Relaxed structures: Pnna BiNbO4(010) on I-42d AgGaTe2(101)

3 cells of BiNbO4(010) on 2 of AgGaTe2(101), with [10-1] along [11-1]; the film is strained by +2.1% and −0.7% in the plane and −0.2% along its normal. The learned potential PET-MAD placed the film on the substrate, for up to three pairs of terminations. DFT then relaxed up to 6 Å on each side of the interface, with the rest of the substrate held and the rest of the film rigid, and the same atoms of each slab alone.

The interface (16 Ag, 24 Bi, 16 Ga, 24 Nb, 96 O and 32 Te atoms), relaxed in r2SCAN+rVV10:
208
Lattice="-3.1598 6.8112 0 -9.4794 -6.8112 0 0 0 60.48" pbc="T T F"
Te -7.819 -5.548 7.804
Te -4.66 1.263 7.804
Te -7.886 -1.323 8.745
Te -4.727 5.488 8.745
Ga -6.712 -3.6 9.015
Ga -3.552 3.211 9.015
Ga -9.507 -6.21 9.673
Ga -6.348 0.601 9.673
Te -7.775 2.736 10.436
Te -1.456 2.736 10.436
Ag -9.338 -1.855 11.052
Ag -3.018 -1.855 11.052
Te -11.207 0.058 11.812
Te -4.888 0.058 11.812
Ag -9.51 2.126 12.516
Ag -3.191 2.126 12.516
Te -7.899 -2.535 13.331
Te -4.74 4.276 13.331
Ga -6.32 -0.518 13.931
Ga -3.16 6.293 13.931
Te -7.788 1.551 14.631
Te -1.468 1.551 14.631
Ga -9.479 -3.191 15.331
Ga -6.32 3.62 15.331
Te -11.059 -1.174 15.932
Te -4.74 -1.173 15.932
Ag -9.479 0.948 16.731
Ag -3.16 0.948 16.731
Te -8.011 -3.794 17.43
Te -4.852 3.017 17.43
Ag -6.32 -1.725 18.13
Ag -3.16 5.086 18.13
Te -7.899 0.396 18.929
Te -1.58 0.396 18.929
Ga -9.479 -4.398 19.53
Ga -6.32 2.414 19.53
Te -10.947 -2.328 20.23
Te -4.628 -2.328 20.23
Ga -9.479 -0.259 20.929
Ga -3.16 -0.259 20.929
Te -7.899 -5.053 21.53
Te -4.74 1.758 21.53
Ag -6.32 -2.932 22.329
Ag -3.16 3.88 22.329
Te -8.011 -0.863 23.029
Te -1.692 -0.862 23.029
Ag -9.479 -5.604 23.729
Ag -6.32 1.207 23.729
Te -11.013 -3.427 24.43
Te -7.911 3.336 24.534
Ga -3.199 -1.453 25.118
Ga -9.41 -1.498 25.179
Te -10.899 0.584 25.765
Te -4.516 0.714 25.834
Ga -3.02 2.827 26.482
Ga -6.252 -4.196 26.584
Te -7.919 -2.234 27.22
Te -4.821 4.685 27.184
Ag -6.665 0.213 27.36
Ag -0.321 0.227 27.468
Te -1.607 2.347 28.559
Te -8.415 1.738 28.765
Ag -6.561 3.68 28.999
Ag -9.531 -2.524 29.755
Bi -11.329 0.845 30.577
Bi -3.86 3.032 30.638
Bi -6.08 -1.254 30.671
O -4.525 -2.752 31.041
O -9.907 -0.733 31.095
O -7.488 -2.738 31.174
O -5.397 1.702 31.22
O -3.268 6.28 31.249
O -2.599 1.441 31.336
O -9.487 -4.452 32.099
O -7.413 0.059 32.179
O -10.158 1.489 32.277
O -2.701 3.769 32.338
O -5.261 4.652 32.309
O -4.929 -0.745 32.42
Nb -3.815 -2.515 32.818
Nb -9.115 -0.302 32.822
Nb -1.672 1.953 32.863
Nb -7.565 -3.562 32.96
Nb -5.455 1.052 33.03
Nb -3.31 5.512 33.001
O -8.747 -2.037 33.525
O -6.68 2.529 33.545
O -5.949 -2.994 33.554
O -11.166 -0.719 33.628
O -1.268 0.269 33.645
O -3.858 1.616 33.695
O -3.828 -1.674 34.637
O -9.082 0.6 34.602
O -8.233 -4.316 34.685
O -6.143 0.243 34.737
O -1.71 2.867 34.657
O -3.987 4.786 34.749
Bi -9.715 -2.925 35.824
Bi -2.342 -0.654 35.824
Bi -7.609 1.616 35.824
Bi -5.843 -1.548 35.867
Bi -11.109 0.722 35.867
Bi -3.736 2.993 35.867
O -9.424 -4.691 37.002
O -4.349 -0.518 36.999
O -7.318 -0.15 37.002
O -9.616 1.752 36.999
O -2.243 4.022 36.999
O -5.211 4.39 37.002
O -7.006 -2.518 38.113
O -9.67 -1.42 38.063
O -12.272 -0.248 38.113
O -2.297 0.851 38.063
O -4.9 2.023 38.113
O -7.564 3.121 38.063
Nb -8.079 -0.793 38.723
Nb -0.707 1.477 38.723
Nb -5.973 3.747 38.723
Nb -6.501 -4.199 38.787
Nb -4.395 0.342 38.787
Nb -2.288 4.883 38.787
O -10.706 -3.66 39.398
O -3.333 -1.389 39.398
O -8.599 0.881 39.398
O -8.094 -4.811 39.451
O -5.987 -0.271 39.451
O -3.881 4.27 39.451
O -5.74 -3.561 40.511
O -8.033 -1.65 40.513
O -11.006 -1.29 40.511
O -0.66 0.62 40.513
O -3.633 0.98 40.511
O -5.926 2.891 40.513
Bi -9.529 -2.683 41.641
Bi -2.156 -0.413 41.641
Bi -7.423 1.858 41.641
Bi -6.025 -1.793 41.691
Bi -11.292 0.478 41.691
Bi -3.919 2.748 41.691
O -4.548 -3.187 42.819
O -7.524 -2.819 42.821
O -9.815 -0.916 42.819
O -2.442 1.354 42.819
O -5.418 1.722 42.821
O -3.311 6.263 42.821
O -9.573 -4.189 43.892
O -4.863 -0.817 43.928
O -7.467 0.352 43.892
O -10.129 1.453 43.928
O -2.756 3.723 43.928
O -5.36 4.893 43.892
Nb -3.794 -2.546 44.547
Nb -9.06 -0.275 44.547
Nb -1.687 1.995 44.547
Nb -7.481 -3.681 44.608
Nb -5.374 0.86 44.608
Nb -3.268 5.4 44.608
O -8.54 -1.948 45.227
O -1.167 0.322 45.227
O -6.434 2.593 45.227
O -5.884 -3.064 45.262
O -11.15 -0.793 45.262
O -3.777 1.477 45.262
O -8.233 -4.318 46.338
O -3.841 -1.684 46.335
O -6.127 0.223 46.338
O -9.108 0.587 46.335
O -1.735 2.857 46.335
O -4.02 4.763 46.338
Bi -9.715 -2.925 47.469
Bi -5.843 -1.548 47.512
Bi -2.342 -0.654 47.469
Bi -11.109 0.722 47.512
Bi -7.609 1.616 47.469
Bi -3.736 2.993 47.512
O -9.445 -4.721 48.593
O -7.338 -0.18 48.593
O -5.231 4.361 48.593
O -4.37 -0.53 48.705
O -9.637 1.74 48.705
O -2.264 4.01 48.705
O -9.631 -1.5 49.681
O -2.258 0.77 49.681
O -7.524 3.041 49.681
O -6.825 -2.459 49.76
O -12.091 -0.188 49.76
O -4.718 2.082 49.76
Nb -8.019 -0.946 50.318
Nb -0.646 1.325 50.318
Nb -5.912 3.595 50.318
Nb -6.488 -4.182 50.52
Nb -4.382 0.359 50.52
Nb -2.275 4.9 50.52
O -10.672 -3.723 50.974
O -3.299 -1.453 50.974
O -8.565 0.817 50.974
O -8.187 -4.56 51.121
O -6.08 -0.019 51.121
O -3.974 4.521 51.121
O -8.105 -1.723 52.079
O -0.733 0.547 52.079
O -5.999 2.818 52.079
O -5.681 -3.83 52.2
O -10.947 -1.56 52.2
O -3.575 0.711 52.2
Bi -9.533 -3.087 52.671
Bi -2.16 -0.816 52.671
Bi -7.427 1.454 52.671

The strained slab of Pnna BiNbO4(010) alone (24 Bi, 24 Nb and 96 O atoms), relaxed in r2SCAN+rVV10:
144
Lattice="-3.1598 6.8112 0 -9.4794 -6.8112 0 0 0 35.84" pbc="T T F"
Bi -8.201 -5.881 6.953
Bi -6.094 -1.34 6.953
Bi -3.988 3.201 6.953
O -4.65 -2.889 7.392
O -9.916 -0.619 7.392
O -2.544 1.652 7.392
O -7.492 -2.765 7.495
O -5.386 1.776 7.495
O -3.279 6.316 7.495
O -9.475 -4.51 8.441
O -7.368 0.03 8.441
O -5.262 4.571 8.441
O -4.87 -0.733 8.613
O -10.136 1.537 8.613
O -2.763 3.808 8.613
Nb -3.84 -2.559 9.057
Nb -9.106 -0.289 9.057
Nb -1.733 1.981 9.057
Nb -7.562 -3.516 9.27
Nb -5.456 1.025 9.27
Nb -3.349 5.566 9.27
O -8.78 -2.024 9.814
O -1.408 0.246 9.814
O -6.674 2.517 9.814
O -5.946 -2.936 9.879
O -11.212 -0.665 9.879
O -3.84 1.605 9.879
O -3.823 -1.674 10.874
O -9.089 0.597 10.874
O -1.716 2.867 10.874
O -8.223 -4.29 10.992
O -6.117 0.25 10.992
O -4.01 4.791 10.992
Bi -9.727 -2.925 12.076
Bi -5.854 -1.549 12.119
Bi -2.354 -0.655 12.076
Bi -11.121 0.722 12.119
Bi -7.62 1.616 12.076
Bi -3.748 2.992 12.119
O -9.436 -4.692 13.254
O -4.361 -0.519 13.251
O -7.329 -0.151 13.254
O -9.627 1.752 13.251
O -2.254 4.022 13.251
O -5.223 4.39 13.254
O -9.682 -1.42 14.315
O -2.309 0.85 14.315
O -7.575 3.12 14.315
O -7.018 -2.519 14.365
O -12.284 -0.248 14.365
O -4.911 2.022 14.365
Nb -6.513 -4.199 15.04
Nb -8.091 -0.794 14.976
Nb -4.406 0.341 15.04
Nb -0.718 1.476 14.976
Nb -5.985 3.747 14.976
Nb -2.3 4.882 15.04
O -10.717 -3.66 15.65
O -3.345 -1.39 15.65
O -8.611 0.881 15.65
O -8.105 -4.812 15.703
O -5.999 -0.271 15.703
O -3.892 4.27 15.703
O -5.751 -3.561 16.763
O -8.045 -1.651 16.765
O -11.018 -1.291 16.763
O -0.672 0.62 16.765
O -3.645 0.98 16.763
O -5.938 2.89 16.765
Bi -9.541 -2.683 17.893
Bi -6.037 -1.793 17.943
Bi -2.168 -0.413 17.893
Bi -11.303 0.477 17.943
Bi -7.434 1.857 17.893
Bi -3.93 2.748 17.943
O -4.56 -3.187 19.071
O -7.536 -2.819 19.073
O -9.826 -0.917 19.071
O -2.453 1.353 19.071
O -5.429 1.722 19.073
O -3.322 6.262 19.073
O -9.585 -4.189 20.145
O -7.478 0.351 20.145
O -5.372 4.892 20.145
O -4.874 -0.818 20.18
O -10.141 1.452 20.18
O -2.768 3.723 20.18
Nb -3.805 -2.546 20.799
Nb -9.072 -0.276 20.799
Nb -1.699 1.995 20.799
Nb -7.492 -3.682 20.861
Nb -5.386 0.859 20.861
Nb -3.279 5.4 20.861
O -5.896 -3.064 21.514
O -8.552 -1.949 21.479
O -11.162 -0.794 21.514
O -1.179 0.322 21.479
O -3.789 1.477 21.514
O -6.445 2.592 21.479
O -8.245 -4.319 22.59
O -3.853 -1.684 22.587
O -6.138 0.222 22.59
O -9.119 0.586 22.587
O -1.746 2.857 22.587
O -4.032 4.763 22.59
Bi -9.727 -2.925 23.721
Bi -2.354 -0.655 23.721
Bi -7.62 1.616 23.721
Bi -5.854 -1.549 23.764
Bi -11.121 0.722 23.764
Bi -3.748 2.992 23.764
O -9.456 -4.721 24.846
O -7.349 -0.18 24.846
O -5.243 4.361 24.846
O -4.382 -0.531 24.957
O -9.648 1.739 24.957
O -2.275 4.01 24.957
O -9.642 -1.5 25.933
O -2.27 0.77 25.933
O -7.536 3.04 25.933
O -6.836 -2.459 26.012
O -12.103 -0.189 26.012
O -4.73 2.082 26.012
Nb -8.03 -0.946 26.57
Nb -0.658 1.324 26.57
Nb -5.924 3.595 26.57
Nb -6.5 -4.182 26.772
Nb -4.393 0.359 26.772
Nb -2.287 4.899 26.772
O -10.683 -3.724 27.226
O -3.31 -1.454 27.226
O -8.576 0.817 27.226
O -8.198 -4.561 27.373
O -6.092 -0.02 27.373
O -3.985 4.521 27.373
O -8.117 -1.724 28.331
O -0.744 0.547 28.331
O -6.01 2.817 28.331
O -5.693 -3.831 28.452
O -10.959 -1.56 28.452
O -3.586 0.71 28.452
Bi -9.545 -3.087 28.923
Bi -2.172 -0.817 28.923
Bi -7.438 1.454 28.923

The interface (16 Ag, 24 Bi, 16 Ga, 24 Nb, 96 O and 32 Te atoms), relaxed in r2SCAN+rVV10:
208
Lattice="-3.1598 6.8112 0 -9.4794 -6.8112 0 0 0 60.48" pbc="T T F"
Te -5.369 -2.787 7.477
Te -2.209 4.024 7.477
Ag -9.644 -4.25 8.201
Ag -6.484 2.561 8.201
Ag -9.834 -1.406 8.907
Ag -3.514 -1.406 8.907
Te -10.905 1.196 9.389
Te -4.585 1.196 9.389
Ga -6.234 -3.451 9.838
Ga -3.075 3.361 9.838
Te -7.75 -1.418 10.653
Te -4.59 5.393 10.653
Ga -9.465 -6.113 11.33
Ga -6.306 0.698 11.33
Te -7.892 2.707 11.919
Te -1.572 2.707 11.919
Ag -9.479 -1.984 12.736
Ag -3.16 -1.984 12.736
Te -11.171 0.085 13.435
Te -4.852 0.085 13.435
Ag -9.479 2.154 14.135
Ag -3.16 2.154 14.135
Te -7.899 -2.535 14.934
Te -4.74 4.276 14.934
Ga -6.32 -0.518 15.535
Ga -3.16 6.293 15.535
Te -7.788 1.551 16.235
Te -1.468 1.551 16.235
Ga -9.479 -3.191 16.934
Ga -6.32 3.62 16.934
Te -11.059 -1.174 17.535
Te -4.74 -1.173 17.535
Ag -9.479 0.948 18.334
Ag -3.16 0.948 18.334
Te -8.011 -3.794 19.034
Te -4.852 3.017 19.034
Ag -6.32 -1.725 19.733
Ag -3.16 5.086 19.733
Te -7.899 0.396 20.532
Te -1.58 0.396 20.532
Ga -9.479 -4.398 21.133
Ga -6.32 2.414 21.133
Te -10.947 -2.328 21.833
Te -4.628 -2.328 21.833
Ga -9.479 -0.259 22.533
Ga -3.16 -0.259 22.533
Te -7.899 -5.053 23.133
Te -4.74 1.758 23.133
Ag -6.305 -2.937 23.977
Ag -3.133 3.87 23.995
Te -8.033 -0.857 24.616
Te -1.704 -0.857 24.644
Ag -9.334 -5.74 25.426
Ag -6.206 1.075 25.382
Te -10.908 -3.506 26.108
Te -7.769 3.283 26.073
Ga -3.126 -1.397 26.802
Ga -9.446 -1.346 26.779
Ga -6.734 -3.951 27.445
Ga -3.564 2.843 27.441
Te -4.709 0.536 27.632
Te -11.019 0.553 27.716
Te -7.756 -1.959 28.657
Te -4.801 4.604 28.778
Bi -10.548 -1.641 30.982
Bi -3.095 0.604 31.029
Bi -8.344 2.869 31.017
O -6.625 -2.375 31.468
O -9.113 -0.243 31.539
O -11.96 -0.074 31.467
O -1.714 2.074 31.539
O -4.551 2.164 31.452
O -3.806 -2.503 31.564
O -9.208 -3.026 32.486
O -1.848 -0.752 32.527
O -7.105 1.513 32.489
O -6.444 -4.544 32.659
O -4.36 -0.002 32.681
O -2.253 4.562 32.689
Nb -7.48 -2.719 33.113
Nb -5.362 1.835 33.118
Nb -3.266 6.387 33.133
Nb -3.761 -1.75 33.342
Nb -9.023 0.508 33.32
Nb -1.647 2.804 33.322
O -9.911 -5.498 33.88
O -7.797 -0.974 33.861
O -10.638 -0.06 33.941
O -3.258 2.198 33.929
O -5.69 3.567 33.875
O -5.367 -2.349 33.953
O -7.502 -3.596 34.929
O -5.394 0.954 34.938
O -10.469 -3.236 35.048
O -8.366 1.296 35.044
O -3.288 5.507 34.956
O -3.105 -0.978 35.061
Bi -8.972 -4.609 36.139
Bi -6.866 -0.068 36.139
Bi -4.759 4.473 36.139
Bi -5.472 -3.715 36.181
Bi -10.738 -1.444 36.181
Bi -3.365 0.826 36.181
O -6.965 -4.745 37.314
O -9.263 -2.842 37.317
O -1.89 -0.572 37.317
O -4.859 -0.204 37.314
O -7.157 1.699 37.317
O -2.752 4.337 37.314
O -9.017 -6.114 38.377
O -4.309 -2.745 38.428
O -6.911 -1.573 38.377
O -9.575 -0.474 38.428
O -2.202 1.796 38.428
O -4.804 2.968 38.377
Nb -8.502 -2.199 39.038
Nb -1.129 0.071 39.038
Nb -6.395 2.342 39.038
Nb -4.814 -1.064 39.102
Nb -10.08 1.206 39.102
Nb -2.707 3.477 39.102
O -7.982 -3.874 39.713
O -5.875 0.667 39.713
O -3.769 5.208 39.713
O -10.594 -2.722 39.766
O -3.221 -0.452 39.766
O -8.487 1.819 39.766
O -5.575 -1.702 40.826
O -8.548 -1.343 40.828
O -10.841 0.568 40.826
O -1.175 0.928 40.828
O -3.468 2.838 40.826
O -6.442 3.198 40.828
Bi -9.158 -4.851 41.956
Bi -5.289 -3.47 42.006
Bi -10.556 -1.2 42.006
Bi -7.052 -0.31 41.956
Bi -3.183 1.071 42.006
Bi -4.945 4.231 41.956
O -3.791 -2.444 43.136
O -6.766 -2.076 43.134
O -9.057 -0.174 43.136
O -12.033 0.194 43.134
O -1.684 2.096 43.136
O -4.66 2.465 43.134
O -6.452 -4.446 44.243
O -9.114 -3.344 44.208
O -1.742 -1.074 44.208
O -4.345 0.095 44.243
O -7.008 1.196 44.208
O -2.239 4.636 44.243
Nb -7.521 -2.717 44.862
Nb -3.834 -1.582 44.923
Nb -9.1 0.689 44.923
Nb -5.414 1.823 44.862
Nb -1.727 2.959 44.923
Nb -3.308 6.364 44.862
O -8.041 -1.044 45.541
O -0.668 1.226 45.541
O -5.934 3.496 45.541
O -5.431 -2.199 45.577
O -10.697 0.071 45.577
O -3.324 2.342 45.577
O -7.473 -3.579 46.65
O -10.454 -3.215 46.653
O -3.082 -0.945 46.653
O -5.367 0.961 46.65
O -8.348 1.326 46.653
O -3.26 5.502 46.65
Bi -8.972 -4.609 47.784
Bi -5.472 -3.715 47.827
Bi -10.738 -1.444 47.827
Bi -6.866 -0.068 47.784
Bi -3.365 0.826 47.827
Bi -4.759 4.473 47.784
O -9.243 -2.813 48.908
O -1.87 -0.542 48.908
O -7.137 1.728 48.908
O -6.944 -4.733 49.02
O -4.838 -0.192 49.02
O -2.731 4.349 49.02
O -9.057 -6.034 49.996
O -6.95 -1.493 49.996
O -4.844 3.048 49.996
O -4.49 -2.804 50.075
O -9.756 -0.534 50.075
O -2.383 1.736 50.075
Nb -8.562 -2.047 50.633
Nb -1.189 0.223 50.633
Nb -6.456 2.494 50.633
Nb -4.827 -1.081 50.835
Nb -10.093 1.189 50.835
Nb -2.72 3.46 50.835
O -8.016 -3.81 51.288
O -5.91 0.731 51.288
O -3.803 5.272 51.288
O -10.501 -2.973 51.436
O -3.128 -0.703 51.436
O -8.394 1.567 51.436
O -8.476 -1.27 52.394
O -1.103 1.001 52.394
O -6.369 3.271 52.394
O -5.634 -1.433 52.515
O -10.9 0.838 52.515
O -3.527 3.108 52.515
Bi -9.154 -4.447 52.986
Bi -7.048 0.094 52.986
Bi -4.941 4.635 52.986
